Relaxed surfaces of Dy3TlS (Pnma)

Miller indices refer to the conventional cell with roughly a = 9.0 Å, b = 3.9 Å, c = 14.8 Å. A slab's termination, or an adsorbate's site, needn't be the most stable one. Unless it was free, the lattice is the bulk crystal's, which may come from another functional.

A (103) slab (36 Dy, 12 S and 12 Tl atoms, net moment 4.9 μB), relaxed in r2SCAN+rVV10:
60
Lattice="3.9105 0 0 0 30.4086 0 0 0 27.0528" pbc="T T F"
Dy 2.933 0.502 7.626
S 2.933 14.276 7.628
Dy 0.978 27.664 7.761
Dy 0.978 3.954 8.002
Dy 0.978 12.443 8.106
Dy 0.978 16.206 8.103
Tl 0.978 19.736 8.928
Dy 0.978 8.255 9.03
Tl 0.978 24.821 9.149
S 0.978 1.573 9.155
S 2.933 28.754 9.229
Dy 2.933 22.287 9.375
Tl 2.933 5.827 9.495
Tl 2.933 10.635 9.687
Dy 2.933 14.166 10.482
Dy 2.933 17.836 10.506
S 0.978 15.995 10.704
Dy 2.933 2.515 10.778
Dy 0.978 29.843 10.753
Dy 2.933 26.669 10.904
Dy 0.978 5.235 11.919
Dy 2.933 8.364 11.972
Dy 0.978 11.634 12.037
S 2.933 22.125 12.085
Dy 0.978 20.269 12.21
Dy 0.978 24 12.254
Tl 0.978 27.624 13.215
Tl 0.978 2.141 13.27
Dy 0.978 15.935 13.321
S 2.933 6.153 13.523
S 0.978 9.428 13.53
Dy 2.933 30.054 13.732
Tl 2.933 13.44 13.782
Tl 2.933 18.365 13.838
Dy 2.933 21.99 14.799
Dy 2.933 25.721 14.843
Dy 2.933 3.947 15.016
S 0.978 23.864 14.968
Dy 0.978 7.217 15.081
Dy 2.933 10.346 15.134
Dy 0.978 19.32 16.149
Dy 0.978 13.066 16.275
Dy 2.933 16.146 16.3
S 2.933 29.995 16.349
Dy 0.978 28.154 16.547
Dy 0.978 1.415 16.57
Tl 0.978 4.946 17.366
Tl 0.978 9.754 17.557
Dy 0.978 23.702 17.677
S 0.978 17.235 17.823
S 2.933 14.008 17.898
Tl 2.933 21.168 17.904
Dy 2.933 7.326 18.023
Tl 2.933 26.253 18.125
Dy 2.933 3.138 18.947
Dy 2.933 29.784 18.95
Dy 2.933 11.627 19.051
Dy 2.933 18.325 19.292
S 0.978 1.305 19.425
Dy 0.978 15.079 19.426

A (001) slab (12 Dy, 4 S and 4 Tl atoms, net moment 1.9 μB), relaxed in r2SCAN+rVV10 with the first 8 atoms held:
20
Lattice="3.9105 0 0 0 8.8863 0 0 0 29.0816" pbc="T T F"
Tl 0.978 3.839 11.817
Dy 2.933 6.291 12.475
Dy 2.933 1.848 13.439
Tl 0.978 8.282 14.097
Dy 0.978 4.7 14.984
S 2.933 3.02 15.816
Dy 2.933 7.421 16.444
Dy 0.978 1.466 16.784
Dy 2.933 8.547 7.744
S 0.978 1.446 8.353
Dy 0.978 5.896 9.14
Dy 2.933 2.904 9.535
S 2.933 7.457 10.117
Dy 0.978 0.245 10.888
S 0.978 5.87 17.434
Dy 2.933 4.148 18.27
Tl 2.933 0.55 19.099
Dy 0.978 7.054 19.853
Dy 0.978 2.431 20.705
Tl 2.933 4.932 21.231

A (102) slab (24 Dy, 8 S and 8 Tl atoms, net moment 4.3 μB), relaxed in r2SCAN+rVV10 with the first 18 atoms held:
40
Lattice="3.9105 0 0 0 23.0185 0 0 0 25.642" pbc="T T F"
Dy 2.933 12.136 10.8
Dy 0.978 5.672 11.06
Dy 0.978 1.203 11.275
S 2.933 7.487 11.301
Tl 2.933 21.654 11.262
Dy 0.978 15.32 11.419
Dy 0.978 9.313 11.726
Dy 2.933 18.348 12.021
Tl 2.933 3.516 12.325
Tl 0.978 12.642 13.317
Dy 0.978 20.828 13.621
Dy 2.933 6.844 13.916
Dy 2.933 0.837 14.223
S 0.978 8.67 14.341
Dy 2.933 14.954 14.367
Tl 0.978 17.522 14.38
Dy 2.933 10.486 14.582
Dy 0.978 4.022 14.842
Tl 0.978 5.872 7.988
Dy 0.978 13.792 8.018
Dy 2.933 22.903 8.403
S 0.978 1.705 8.467
Dy 2.933 16.94 8.512
Dy 2.933 8.232 8.673
Tl 0.978 10.725 8.766
Dy 2.933 3.52 8.872
Dy 0.978 20.148 9.298
S 2.933 14.544 9.699
S 0.978 17.692 10.259
S 2.933 21.484 15.383
S 0.978 1.613 15.943
Dy 2.933 19.028 16.344
Dy 0.978 12.638 16.77
Tl 2.933 5.432 16.876
Dy 0.978 7.926 16.969
Dy 0.978 22.236 17.13
S 2.933 14.453 17.175
Dy 0.978 16.273 17.239
Dy 2.933 2.366 17.624
Tl 2.933 10.285 17.654

A (101) slab (24 Dy, 8 S and 8 Tl atoms, net moment 9 μB), relaxed in r2SCAN+rVV10:
40
Lattice="3.9105 0 0 0 17.1159 0 0 0 29.3912" pbc="T T F"
S 0.978 13.713 7.762
Dy 2.933 2.163 7.856
Dy 0.978 16.345 8.103
Dy 0.978 11.078 8.161
S 0.978 3.959 8.316
Tl 0.978 8.08 9.235
Dy 2.933 5.571 9.332
Dy 2.933 13.646 9.688
Tl 2.933 0.188 10.332
Dy 0.978 2.675 10.829
Dy 2.933 10.014 10.819
Tl 0.978 12.356 11.838
Dy 0.978 15.58 12.109
Dy 0.978 6.838 12.163
Tl 2.933 4.395 12.623
S 2.933 8.499 13.049
Dy 2.933 1.239 13.584
S 2.933 15.674 13.957
Dy 0.978 10.061 14.086
Dy 2.933 13.032 14.246
Dy 0.978 4.084 15.145
Dy 2.933 7.055 15.306
S 0.978 1.442 15.435
Dy 0.978 15.877 15.807
S 0.978 8.616 16.342
Tl 0.978 12.72 16.769
Dy 2.933 10.277 17.228
Dy 2.933 1.536 17.282
Tl 2.933 4.759 17.553
Dy 0.978 7.102 18.572
Dy 2.933 14.441 18.562
Tl 0.978 16.928 19.059
Dy 0.978 3.47 19.703
Dy 0.978 11.545 20.06
Tl 2.933 9.036 20.156
S 2.933 13.157 21.075
Dy 2.933 6.038 21.23
Dy 2.933 0.771 21.289
Dy 0.978 14.953 21.535
S 2.933 3.403 21.63

A (110) slab (36 Dy, 12 S and 12 Tl atoms, net moment 7.8 μB), relaxed in r2SCAN+rVV10:
60
Lattice="9.7086 0 0 0 14.6284 0 0 0 26.3786" pbc="T T F"
Dy 7.711 3.135 7.963
S 8.759 0.714 8.056
Dy 8.746 7.205 8.326
Tl 4.74 2.507 8.654
Dy 0.171 13.011 8.761
Dy 5.491 5.658 8.981
S 6.409 8.189 9.077
Tl 0.783 9.861 9.28
Dy 6.596 14.433 9.376
Dy 2.125 4.041 9.501
Dy 3.11 0.119 9.8
S 3.081 6.494 9.768
Dy 7.517 10.538 9.836
Tl 8.882 4.82 10.215
Dy 4.12 8.943 10.359
Dy 9.54 1.599 10.626
Tl 4.937 12.11 10.643
Dy 0.961 7.393 11.149
S 0.957 13.846 11.138
Dy 6.273 3.22 11.292
Dy 7.168 7.19 11.642
S 7.237 0.779 11.744
Dy 2.022 11.482 11.675
Tl 3.162 2.465 11.956
Dy 8.319 12.989 12.172
Dy 3.939 5.686 12.327
Tl 9.067 9.794 12.515
S 4.914 8.148 12.804
Dy 4.994 14.429 12.816
Dy 0.559 4.115 13.116
Dy 6 10.513 13.263
Dy 1.564 0.2 13.563
S 1.644 6.48 13.574
Tl 7.2 4.835 13.864
Dy 2.62 8.942 14.052
Dy 7.949 1.639 14.207
Tl 3.397 12.164 14.422
S 9.031 13.85 14.635
Dy 4.536 3.146 14.703
Dy 9.099 7.438 14.737
Dy 0.285 11.408 15.086
S 5.601 0.782 15.24
Dy 5.598 7.235 15.23
Tl 1.621 2.518 15.735
Dy 6.727 13.029 15.753
Dy 2.439 5.686 16.02
Tl 7.385 9.808 16.164
Dy 8.75 4.091 16.543
S 3.477 8.134 16.61
Dy 3.448 14.509 16.579
Dy 4.433 10.588 16.878
Dy 9.671 0.195 17.002
Tl 5.776 4.767 17.099
S 0.15 6.439 17.302
Dy 1.067 8.971 17.398
Dy 6.387 1.617 17.618
Tl 1.819 12.121 17.725
Dy 7.521 7.424 18.053
S 7.508 13.914 18.322
Dy 8.556 11.494 18.416

A (203) slab (48 Dy, 16 S and 16 Tl atoms, net moment 10.5 μB), relaxed in r2SCAN+rVV10 with the first 34 atoms held:
80
Lattice="3.9105 0 0 0 39.5809 0 0 0 27.7687" pbc="T T F"
Dy 0.978 7.8 11.373
Dy 2.933 29.804 11.508
S 2.933 21.235 11.728
Tl 0.978 35.628 11.742
Dy 0.978 12.253 11.798
Dy 0.978 26.878 12.022
S 0.978 31.551 12.189
S 2.933 14.015 12.295
Dy 2.933 18.688 12.463
Tl 2.933 9.938 12.742
Dy 2.933 33.313 12.686
S 0.978 24.331 12.757
Dy 0.978 15.762 12.977
Dy 2.933 37.766 13.112
Dy 0.978 4.105 13.211
Tl 0.978 0.725 13.491
Dy 0.978 21.751 13.53
Dy 2.933 7.017 14.238
Tl 2.933 28.043 14.278
Dy 2.933 24.663 14.558
Dy 0.978 30.583 14.657
Dy 2.933 13.006 14.792
S 2.933 4.437 15.012
Tl 0.978 18.83 15.027
Dy 0.978 35.036 15.082
Dy 0.978 10.08 15.306
S 0.978 14.753 15.473
S 2.933 36.798 15.579
Dy 2.933 1.89 15.747
S 0.978 7.533 16.041
Dy 2.933 16.515 15.971
Tl 2.933 32.721 16.026
Dy 0.978 38.545 16.261
Dy 2.933 20.969 16.396
Dy 2.933 1.013 7.748
Tl 2.933 22.144 7.86
Dy 0.978 24.61 8.04
Dy 2.933 18.737 8.084
S 2.933 37.979 8.274
Dy 2.933 6.855 8.363
S 0.978 8.658 8.665
Dy 0.978 28.804 8.711
Dy 0.978 3.993 8.846
Tl 0.978 12.834 8.769
S 2.933 30.668 8.79
Dy 2.933 10.395 9.329
Dy 2.933 35.511 9.266
S 0.978 1.422 9.496
Tl 2.933 26.567 9.493
Dy 0.978 32.437 9.658
Dy 2.933 15.039 9.799
Dy 0.978 20.797 9.935
Dy 0.978 38.454 10.146
Tl 0.978 17.535 10.222
Tl 2.933 5.245 11.033
Dy 2.933 23.777 10.951
Dy 2.933 1.85 11.277
Dy 0.978 26.918 16.492
Tl 0.978 23.524 16.736
Dy 0.978 4.991 16.817
Tl 2.933 11.233 17.547
Dy 2.933 29.895 17.623
Dy 2.933 7.971 17.834
Dy 0.978 13.729 17.969
Dy 2.933 35.912 18.111
Tl 0.978 2.201 18.275
S 2.933 27.346 18.273
Dy 0.978 18.374 18.439
Dy 0.978 32.838 18.503
Dy 2.933 24.776 18.923
Tl 2.933 15.934 18.999
S 0.978 37.681 18.979
S 2.933 20.11 19.104
Dy 2.933 39.545 19.057
Dy 0.978 21.913 19.406
S 0.978 30.37 19.495
Dy 2.933 4.159 19.729
Dy 0.978 10.032 19.685
Tl 0.978 6.624 19.909
Dy 0.978 27.755 20.021

A (111) slab (36 Dy, 12 S and 12 Tl atoms, net moment 7.4 μB), relaxed in r2SCAN+rVV10:
60
Lattice="9.7086 0 0 1.5751 15.0599 0 0 0 25.2594" pbc="T T F"
Dy 4.678 1 7.925
Dy 10.389 8.176 7.883
Dy 7.171 6.322 8.241
Tl 7.957 13.231 8.235
Dy 3.714 4.748 8.397
S 3.925 14.825 8.417
Dy 5.035 12.441 8.77
S 8.024 8.749 8.858
Dy 1.388 2.215 8.954
Tl 0.642 5.325 9.007
S 4.737 7.05 9.116
Tl 2.488 10.522 9.167
S 8.725 1.153 9.542
Dy 1.663 13.746 9.51
Dy 7.823 3.581 10.046
Dy 9.121 10.933 9.959
Dy 5.791 9.236 10.271
Tl 4.747 2.724 10.433
Dy 6.583 0.015 10.643
Dy 2.543 7.655 10.565
Dy 8.759 7.22 11.127
Dy 3.104 0.085 11.165
Tl 6.66 12.351 11.412
Dy 5.497 5.706 11.465
Dy 2.031 4.074 11.763
Dy 3.619 11.591 11.921
S 2.423 13.939 12.057
Dy 9.579 1.363 12.246
Tl 10.696 9.701 12.38
S 6.538 7.963 12.493
S 3.17 6.246 12.766
Tl 8.721 4.509 12.88
Dy 9.838 12.847 13.014
S 7.285 0.271 13.202
Dy 6.089 2.618 13.339
Dy 7.677 10.135 13.496
Tl 3.049 1.859 13.847
Dy 4.212 8.503 13.794
Dy 0.95 6.989 14.133
Dy 6.604 14.124 14.095
Dy 3.126 14.194 14.617
Dy 7.166 6.554 14.695
Tl 4.961 11.486 14.826
Dy 3.918 4.974 14.988
Dy 1.885 10.628 15.214
Dy 0.587 3.276 15.301
Dy 8.046 0.464 15.749
S 10.692 13.056 15.717
Tl 7.221 3.688 16.093
S 4.972 7.159 16.144
Tl 9.067 8.884 16.253
Dy 8.321 11.995 16.305
S 1.684 5.46 16.402
Dy 4.673 1.768 16.49
S 7.359 14.444 16.843
Dy 5.994 9.461 16.862
Tl 1.751 0.978 17.024
Dy 2.538 7.887 17.018
Dy 5.03 13.209 17.334
Dy 9.028 6.033 17.376
